Relaxed point defects in WB3 (R-3m)

Each is one defect in a periodic cell, named by the atoms that it adds and removes. Nearby atoms may have rearranged, and its site needn't be the most stable one. Unless it was free, the lattice is the bulk crystal's, which may come from another functional.

Tl in place of one W atom (B72TlW23), relaxed in r2SCAN:
96
Lattice="0 0 -9.3782 5.1966 9.0009 0 5.1966 -9.0009 0" pbc="T T T"
B 4.325 1.506 -9.371
B 6.068 1.506 -9.371
B 3.467 2.992 -9.371
B 6.926 2.992 -9.371
B 4.339 4.502 -9.371
B 6.055 4.502 -9.371
W 2.604 -4.497 -7.821
W 7.789 -4.497 -7.821
W 5.197 -3 -7.814
Tl 0 0 -7.788
W 5.197 -0.007 -7.821
W 2.633 1.52 -7.801
W 7.761 1.52 -7.801
W 5.197 5.961 -7.801
B 3.471 -5.996 -6.252
B 6.922 -5.996 -6.252
B 4.327 -4.506 -6.253
B 6.067 -4.506 -6.253
B 1.74 -2.997 -6.252
B 3.458 -3.001 -6.253
B 6.935 -3.001 -6.253
B 8.653 -2.997 -6.252
B 4.328 -1.494 -6.253
B 6.065 -1.494 -6.253
B 3.465 -0.008 -6.252
B 6.928 -0.008 -6.252
B 4.344 1.502 -6.249
B 6.05 1.502 -6.249
B 3.473 3.011 -6.249
B 6.921 3.011 -6.249
B 4.326 4.488 -6.249
B 6.068 4.488 -6.249
B 1.746 0.003 -6.124
B 8.648 0.003 -6.124
B 0.875 1.51 -6.124
B 9.518 1.51 -6.124
B 4.326 7.488 -6.124
B 6.067 7.488 -6.124
W 5.197 -3 -4.699
W 2.63 1.518 -4.686
W 7.763 1.518 -4.686
W 5.197 3 -4.681
W 5.197 5.964 -4.686
W 5.197 -5.95 -4.649
W 2.642 -1.525 -4.649
W 7.751 -1.525 -4.649
B 4.323 -4.484 -3.124
B 6.071 -4.484 -3.124
B 3.475 -3.015 -3.124
B 6.919 -3.015 -3.124
B 4.349 -1.502 -3.124
B 6.045 -1.502 -3.124
B 1.741 0.01 -3.148
B 3.485 0.008 -3.128
B 6.909 0.008 -3.128
B 8.653 0.01 -3.148
B 0.879 1.502 -3.148
B 4.329 1.499 -3.106
B 6.064 1.499 -3.106
B 9.514 1.502 -3.148
B 1.749 3.014 -3.128
B 3.463 3 -3.106
B 6.931 3 -3.106
B 8.644 3.014 -3.128
B 4.33 4.502 -3.106
B 6.063 4.502 -3.106
B 3.461 5.979 -3.128
B 6.932 5.979 -3.128
B 4.335 7.488 -3.148
B 6.058 7.488 -3.148
W 0 0 -1.686
W 5.197 -5.988 -1.596
W 2.603 -4.498 -1.558
W 7.791 -4.498 -1.558
W 2.609 -1.506 -1.596
W 7.784 -1.506 -1.596
W 5.197 -0.005 -1.558
W 5.197 3 -1.557
B 1.741 0.002 -0.107
B 8.652 0.002 -0.107
B 0.872 1.507 -0.107
B 9.521 1.507 -0.107
B 4.327 7.492 -0.107
B 6.066 7.492 -0.107
B 4.339 -4.505 -0.011
B 6.054 -4.505 -0.011
B 3.465 -2.991 -0.011
B 6.928 -2.991 -0.011
B 4.323 -1.505 -0.011
B 6.071 -1.505 -0.011
B 3.447 0.009 -0.013
B 6.946 0.009 -0.013
B 1.731 2.98 -0.013
B 8.662 2.98 -0.013
B 3.481 6.011 -0.013
B 6.912 6.011 -0.013

Tl in place of one B atom (B71TlW24), relaxed in r2SCAN:
96
Lattice="0 0 -9.3782 5.1966 9.0009 0 5.1966 -9.0009 0" pbc="T T T"
B 4.329 -4.514 -9.354
B 6.038 -4.465 -9.37
B 1.725 -2.975 -9.358
B 3.469 -3.011 -9.364
B 6.921 -2.992 -9.359
B 8.651 -2.999 -9.366
B 4.336 -1.537 -9.361
B 6.073 -1.514 -9.358
B 9.506 -1.522 -9.371
B 6.938 -0.015 -9.359
B 8.644 -0.023 -9.356
B 6.1 1.496 -9.367
B 9.468 1.492 -9.374
B 6.914 2.994 -9.357
B 8.641 2.989 -9.364
B 4.34 4.515 -9.375
B 6.05 4.5 -9.37
B 4.395 1.514 -9.257
B 3.508 3.017 -9.267
B 6.88 -5.955 -9.233
B 3.5 -0.092 -9.186
B 5.914 -7.361 -9.109
W 7.799 -4.478 -7.781
W 5.205 -3.003 -7.795
W 5.23 -0.009 -7.776
W 10.366 -0.015 -7.816
W 7.78 1.486 -7.792
W 7.783 4.495 -7.816
W 5.195 6.008 -7.81
W 2.622 1.505 -7.724
B 6.044 -7.51 -6.255
B 3.466 -6.002 -6.256
B 4.32 -4.515 -6.255
B 3.454 -3.013 -6.254
B 0.871 -1.509 -6.254
B 1.734 -0.036 -6.29
B 6.066 4.484 -6.25
B 6.933 5.986 -6.254
B 4.338 -7.507 -6.239
B 6.913 -5.991 -6.231
B 6.064 -4.51 -6.237
B 6.941 -3.005 -6.226
B 8.656 -3.002 -6.227
B 4.334 -1.512 -6.235
B 6.073 -1.505 -6.224
B 3.481 -0.028 -6.238
B 6.937 -0.025 -6.222
B 8.674 -0.02 -6.242
B 4.36 1.487 -6.229
B 6.066 1.486 -6.224
B 3.474 3.004 -6.242
B 6.924 3.001 -6.245
B 4.328 4.49 -6.241
B 4.334 7.496 -6.235
W 5.167 -5.994 -4.691
W 5.194 -3.022 -4.684
W 2.598 -1.541 -4.7
W 7.8 -1.512 -4.665
W 2.595 1.482 -4.735
W 7.796 1.493 -4.683
W 5.211 3 -4.686
W 5.194 5.978 -4.681
B 1.668 -0.051 -3.266
B 6.007 -7.535 -3.244
B 6.92 -5.997 -3.182
B 3.506 -0.04 -3.231
B 4.347 1.471 -3.179
B 3.454 2.994 -3.164
B 4.316 -4.505 -3.117
B 6.055 -4.503 -3.112
B 3.464 -3.023 -3.116
B 6.923 -3.025 -3.117
B 4.353 -1.529 -3.114
B 6.057 -1.517 -3.123
B 6.924 -0.007 -3.117
B 8.663 -0.009 -3.11
B 6.073 1.48 -3.111
B 9.501 1.488 -3.104
B 6.932 2.988 -3.114
B 8.643 2.992 -3.119
B 4.323 4.493 -3.108
B 6.064 4.49 -3.117
B 3.462 5.973 -3.111
B 6.918 5.97 -3.122
B 4.334 7.476 -3.109
B 6.044 7.459 -3.093
W 2.621 -1.577 -1.553
W 5.224 -0.035 -1.555
W 7.789 4.489 -1.552
W 5.159 -5.992 -1.537
W 7.78 -4.51 -1.543
W 7.774 -1.517 -1.546
W 10.332 -0.056 -1.542
W 5.2 2.987 -1.538
Tl 2.372 1.174 -1.291
B 6.039 7.484 -0.012
